Relaxed structures from a DFT study of OH adsorbed on Al-terminated RuAl(100) precovered with 20.5 O per nm²

They can include metastable forms and reference structures, such as a clean host or a free molecule. Learned potentials proposed many of the starting structures, and made any amorphous part.

A slab (Al48HO23Ru36), relaxed in rev-vdW-DF2 with the first 48 atoms held:
108
Lattice="10.7907 0 0 -4.1503 9.9606 0 0 0 25" pbc="T T F"
Al 0 0 6
Al 4.15 0.83 6
Al 8.3 1.66 6
Al 1.66 2.49 6
Al 5.81 3.32 6
Al -0.83 4.15 6
Al 3.32 4.98 6
Al 7.471 5.81 6
Al 0.83 6.64 6
Al 4.98 7.471 6
Al -1.66 8.3 6
Al 2.49 9.131 6
Ru 2.075 0.415 7.496
Ru 6.225 1.245 7.496
Ru -0.415 2.075 7.496
Ru 3.735 2.905 7.496
Ru 7.886 3.735 7.496
Ru 1.245 4.565 7.496
Ru 5.395 5.395 7.496
Ru -1.245 6.225 7.496
Ru 2.905 7.056 7.496
Ru 7.055 7.886 7.496
Ru 0.415 8.716 7.496
Ru 4.565 9.546 7.496
Al 0 0 8.993
Al 4.15 0.83 8.993
Al 8.3 1.66 8.993
Al 1.66 2.49 8.993
Al 5.81 3.32 8.993
Al -0.83 4.15 8.993
Al 3.32 4.98 8.993
Al 7.471 5.81 8.993
Al 0.83 6.64 8.993
Al 4.98 7.471 8.993
Al -1.66 8.3 8.993
Al 2.49 9.131 8.993
Ru 2.075 0.415 10.489
Ru 6.225 1.245 10.489
Ru -0.415 2.075 10.489
Ru 3.735 2.905 10.489
Ru 7.886 3.735 10.489
Ru 1.245 4.565 10.489
Ru 5.395 5.395 10.489
Ru -1.245 6.225 10.489
Ru 2.905 7.056 10.489
Ru 7.055 7.886 10.489
Ru 0.415 8.716 10.489
Ru 4.565 9.546 10.489
Al 4.188 0.82 11.931
Al 8.298 1.622 11.917
Al 1.669 2.477 11.878
Al 5.823 3.335 11.909
Al -0.855 4.151 11.918
Al 3.323 5 11.905
Al 7.463 5.808 11.935
Al 0.85 6.643 11.916
Al 4.963 7.479 11.931
Al -1.657 8.317 11.918
Al 6.636 9.938 11.92
Al 2.457 9.155 11.965
Ru 2.129 0.455 13.43
Ru 6.257 1.35 13.437
Ru -0.402 2.039 13.4
Ru 3.755 2.943 13.398
Ru 7.867 3.682 13.386
Ru 1.228 4.494 13.407
Ru 5.37 5.409 13.413
Ru -1.154 6.31 13.415
Ru 2.851 7.018 13.442
Ru 7.089 7.923 13.435
Ru 0.32 8.649 13.475
Ru 4.53 9.501 13.456
O 2.966 1.731 14.722
O 0.441 3.204 14.702
O 8.693 5.031 14.766
O 5.218 0.212 14.902
O 2.057 5.686 14.943
O 6.053 6.738 14.91
O 9.589 0.75 14.952
O 7.179 2.518 15.047
O 4.615 4.213 14.971
O 3.558 8.242 14.976
O -2.74 9.156 14.952
Al 0.408 6.218 15.576
Al 7.579 6.235 15.645
Al 2.152 9.073 15.841
Al 6.005 3.549 16.006
Al -1.145 8.536 15.979
Al -4.068 9.877 15.96
Al 4.099 1.263 16.067
Al 8.283 1.442 16.054
Al 3.246 4.842 16.114
Al 4.825 7.491 16.108
O 0.728 7.91 16.122
O -1.883 7.021 16.447
Al 0.658 3.114 16.52
Al -1.789 4.345 16.472
O 7.312 0.194 16.743
O 7.207 4.75 16.683
O -0.11 4.879 16.683
O 9.353 2.675 16.794
O 2.298 3.603 16.82
O 5.934 8.611 16.789
O 3.165 0.05 16.88
O 0.814 1.287 16.864
O 5.081 2.415 16.872
O 4.048 6.17 16.864
H 1.751 0.976 17.09

A slab (Al48HO23Ru36), relaxed in rev-vdW-DF2 with the first 48 atoms held:
108
Lattice="10.7907 0 0 -4.1503 9.9606 0 0 0 25" pbc="T T F"
Al 0 0 6
Al 4.15 0.83 6
Al 8.3 1.66 6
Al 1.66 2.49 6
Al 5.81 3.32 6
Al -0.83 4.15 6
Al 3.32 4.98 6
Al 7.471 5.81 6
Al 0.83 6.64 6
Al 4.98 7.471 6
Al -1.66 8.3 6
Al 2.49 9.131 6
Ru 2.075 0.415 7.496
Ru 6.225 1.245 7.496
Ru -0.415 2.075 7.496
Ru 3.735 2.905 7.496
Ru 7.886 3.735 7.496
Ru 1.245 4.565 7.496
Ru 5.395 5.395 7.496
Ru -1.245 6.225 7.496
Ru 2.905 7.056 7.496
Ru 7.055 7.886 7.496
Ru 0.415 8.716 7.496
Ru 4.565 9.546 7.496
Al 0 0 8.993
Al 4.15 0.83 8.993
Al 8.3 1.66 8.993
Al 1.66 2.49 8.993
Al 5.81 3.32 8.993
Al -0.83 4.15 8.993
Al 3.32 4.98 8.993
Al 7.471 5.81 8.993
Al 0.83 6.64 8.993
Al 4.98 7.471 8.993
Al -1.66 8.3 8.993
Al 2.49 9.131 8.993
Ru 2.075 0.415 10.489
Ru 6.225 1.245 10.489
Ru -0.415 2.075 10.489
Ru 3.735 2.905 10.489
Ru 7.886 3.735 10.489
Ru 1.245 4.565 10.489
Ru 5.395 5.395 10.489
Ru -1.245 6.225 10.489
Ru 2.905 7.056 10.489
Ru 7.055 7.886 10.489
Ru 0.415 8.716 10.489
Ru 4.565 9.546 10.489
Al 4.188 0.822 11.93
Al 8.3 1.612 11.912
Al 1.666 2.485 11.884
Al 5.815 3.335 11.907
Al -0.85 4.149 11.914
Al 3.315 5.005 11.914
Al 7.47 5.802 11.937
Al 0.855 6.643 11.907
Al 4.959 7.475 11.932
Al -1.661 8.325 11.913
Al 6.637 9.942 11.92
Al 2.463 9.151 11.963
Ru 2.133 0.462 13.43
Ru 6.255 1.343 13.432
Ru -0.405 2.039 13.407
Ru 3.755 2.947 13.397
Ru 7.866 3.649 13.367
Ru 1.212 4.509 13.425
Ru 5.378 5.414 13.415
Ru -1.137 6.321 13.407
Ru 7.089 7.917 13.431
Ru 2.834 7.014 13.46
Ru 0.324 8.649 13.466
Ru 4.534 9.494 13.457
O 2.974 1.737 14.724
O 0.429 3.21 14.717
O -2.024 4.943 14.734
O 5.229 0.208 14.905
O 6.086 6.734 14.92
O 9.585 0.741 14.951
O 7.177 2.51 15.045
O 4.603 4.226 14.964
O 1.982 5.708 14.977
O 3.583 8.235 14.976
O -2.751 9.162 14.954
Al 7.667 6.202 15.521
Al 0.316 6.24 15.691
Al 2.165 9.057 15.84
Al -1.106 8.598 15.88
Al 6.01 3.572 15.988
Al -4.069 9.888 15.97
Al 4.122 1.281 16.067
Al 8.264 1.415 16.055
Al 3.227 4.867 16.098
Al 4.858 7.485 16.114
O 0.752 7.928 16.144
O -1.698 6.972 16.25
Al 0.69 3.105 16.531
Al 9 4.27 16.461
O 7.239 4.775 16.638
O -0.127 4.829 16.741
O 7.309 0.171 16.757
O 9.33 2.618 16.82
O 2.323 3.605 16.82
O 5.95 8.616 16.804
O 3.169 0.065 16.862
O 0.834 1.287 16.869
O 5.107 2.431 16.867
O 4.05 6.175 16.856
H 1.777 0.963 17.073

A slab (Al48HO23Ru36), relaxed in rev-vdW-DF2 with the first 48 atoms held:
108
Lattice="10.7907 0 0 -4.1503 9.9606 0 0 0 25" pbc="T T F"
Al 0 0 6
Al 4.15 0.83 6
Al 8.3 1.66 6
Al 1.66 2.49 6
Al 5.81 3.32 6
Al -0.83 4.15 6
Al 3.32 4.98 6
Al 7.471 5.81 6
Al 0.83 6.64 6
Al 4.98 7.471 6
Al -1.66 8.3 6
Al 2.49 9.131 6
Ru 2.075 0.415 7.496
Ru 6.225 1.245 7.496
Ru -0.415 2.075 7.496
Ru 3.735 2.905 7.496
Ru 7.886 3.735 7.496
Ru 1.245 4.565 7.496
Ru 5.395 5.395 7.496
Ru -1.245 6.225 7.496
Ru 2.905 7.056 7.496
Ru 7.055 7.886 7.496
Ru 0.415 8.716 7.496
Ru 4.565 9.546 7.496
Al 0 0 8.993
Al 4.15 0.83 8.993
Al 8.3 1.66 8.993
Al 1.66 2.49 8.993
Al 5.81 3.32 8.993
Al -0.83 4.15 8.993
Al 3.32 4.98 8.993
Al 7.471 5.81 8.993
Al 0.83 6.64 8.993
Al 4.98 7.471 8.993
Al -1.66 8.3 8.993
Al 2.49 9.131 8.993
Ru 2.075 0.415 10.489
Ru 6.225 1.245 10.489
Ru -0.415 2.075 10.489
Ru 3.735 2.905 10.489
Ru 7.886 3.735 10.489
Ru 1.245 4.565 10.489
Ru 5.395 5.395 10.489
Ru -1.245 6.225 10.489
Ru 2.905 7.056 10.489
Ru 7.055 7.886 10.489
Ru 0.415 8.716 10.489
Ru 4.565 9.546 10.489
Al 4.174 0.839 11.932
Al 8.312 1.624 11.895
Al 1.66 2.499 11.915
Al 5.791 3.341 11.898
Al -0.851 4.168 11.944
Al 3.315 4.984 11.92
Al 7.498 5.795 11.937
Al 0.801 6.63 11.94
Al 4.978 7.466 11.918
Al -1.639 8.308 11.926
Al 2.476 9.149 11.93
Al -4.146 9.957 11.912
Ru 2.113 0.461 13.407
Ru 6.257 1.334 13.397
Ru -0.438 2.02 13.411
Ru 3.764 2.973 13.428
Ru 7.838 3.606 13.371
Ru 1.214 4.533 13.434
Ru 5.417 5.422 13.423
Ru 2.869 7.025 13.41
Ru 7.084 7.913 13.396
Ru 0.376 8.686 13.426
Ru 4.547 9.506 13.419
Ru -1.187 6.32 13.507
O 8.794 4.744 14.797
O 5.296 0.2 14.858
O 9.522 0.751 14.932
O 2.936 1.765 14.886
O 0.351 3.205 14.915
O 4.619 4.237 14.947
O 2.031 5.759 14.907
O 6.259 6.712 14.886
O 3.689 8.228 14.884
O -2.829 9.179 14.864
O 7.079 2.478 14.982
Al -1.114 8.637 15.612
Al 7.712 5.929 15.7
Al 0.394 6.302 15.712
O -1.622 6.97 15.796
Al 2.244 8.99 15.765
Al -4.121 9.903 15.94
Al 1.667 2.561 15.96
O 0.795 7.978 16.022
Al 4.26 1.145 16.071
Al 8.15 1.418 16.083
Al 5.979 3.542 16.07
Al -0.969 3.878 16.088
Al 3.289 5.002 16.054
Al 4.979 7.478 16.057
O 7.303 0.087 16.741
O 6.895 4.839 16.721
O 1.024 1.134 16.809
O 2.572 3.675 16.826
O -0.002 5.072 16.817
O 3.991 6.34 16.824
O 5.999 8.617 16.802
O -0.94 9.91 16.795
O 5.173 2.298 16.897
O 9.113 2.565 16.887
H 1.926 0.601 17.038

A slab (Al48O22Ru36), relaxed in rev-vdW-DF2 with the first 48 atoms held:
106
Lattice="10.7907 0 0 -4.1503 9.9606 0 0 0 25" pbc="T T F"
Al 0 0 6
Al 4.15 0.83 6
Al 8.3 1.66 6
Al 1.66 2.49 6
Al 5.81 3.32 6
Al -0.83 4.15 6
Al 3.32 4.98 6
Al 7.471 5.81 6
Al 0.83 6.64 6
Al 4.98 7.471 6
Al -1.66 8.3 6
Al 2.49 9.131 6
Ru 2.075 0.415 7.496
Ru 6.225 1.245 7.496
Ru -0.415 2.075 7.496
Ru 3.735 2.905 7.496
Ru 7.886 3.735 7.496
Ru 1.245 4.565 7.496
Ru 5.395 5.395 7.496
Ru -1.245 6.225 7.496
Ru 2.905 7.056 7.496
Ru 7.055 7.886 7.496
Ru 0.415 8.716 7.496
Ru 4.565 9.546 7.496
Al 0 0 8.993
Al 4.15 0.83 8.993
Al 8.3 1.66 8.993
Al 1.66 2.49 8.993
Al 5.81 3.32 8.993
Al -0.83 4.15 8.993
Al 3.32 4.98 8.993
Al 7.471 5.81 8.993
Al 0.83 6.64 8.993
Al 4.98 7.471 8.993
Al -1.66 8.3 8.993
Al 2.49 9.131 8.993
Ru 2.075 0.415 10.489
Ru 6.225 1.245 10.489
Ru -0.415 2.075 10.489
Ru 3.735 2.905 10.489
Ru 7.886 3.735 10.489
Ru 1.245 4.565 10.489
Ru 5.395 5.395 10.489
Ru -1.245 6.225 10.489
Ru 2.905 7.056 10.489
Ru 7.055 7.886 10.489
Ru 0.415 8.716 10.489
Ru 4.565 9.546 10.489
Al 4.176 0.828 11.931
Al 8.317 1.626 11.891
Al 1.661 2.5 11.91
Al 5.792 3.353 11.898
Al -0.844 4.167 11.938
Al 3.316 4.987 11.923
Al 7.49 5.8 11.94
Al 0.807 6.628 11.944
Al 4.977 7.463 11.925
Al -1.633 8.303 11.932
Al 2.468 9.14 11.937
Al 6.637 9.955 11.912
Ru 2.11 0.449 13.39
Ru 6.266 1.357 13.387
Ru -0.44 2.029 13.41
Ru 3.765 2.966 13.419
Ru 7.85 3.617 13.374
Ru 1.214 4.527 13.435
Ru 5.412 5.422 13.439
Ru 2.873 7.016 13.423
Ru 7.083 7.914 13.401
Ru 4.535 9.508 13.418
Ru -1.194 6.303 13.498
Ru 0.377 8.667 13.468
O 5.294 0.252 14.833
O 2.938 1.739 14.833
O 8.813 4.73 14.808
O 9.501 0.76 14.891
O 0.383 3.213 14.888
O 2.024 5.74 14.925
O 6.267 6.723 14.908
O 3.687 8.23 14.899
O -2.845 9.187 14.852
O 7.09 2.493 14.98
O 4.603 4.215 14.95
Al 7.723 5.919 15.701
Al 0.38 6.308 15.686
Al -1.181 8.677 15.655
Al 2.24 9.035 15.726
O -1.619 6.979 15.767
O 0.773 8.009 15.887
Al 0.114 0.106 16.004
Al 1.58 2.296 16.013
Al 4.231 1.173 16.091
Al 8.166 1.422 16.077
Al 5.982 3.551 16.07
Al -0.912 3.868 16.092
Al 3.244 4.92 16.086
Al 4.988 7.503 16.089
O 7.286 0.109 16.735
O 6.907 4.836 16.728
O 2.496 3.534 16.758
O -0.01 5.111 16.827
O 4.015 6.283 16.787
O 5.995 8.721 16.756
O -0.968 9.953 16.78
O 5.175 2.315 16.902
O 9.153 2.552 16.886
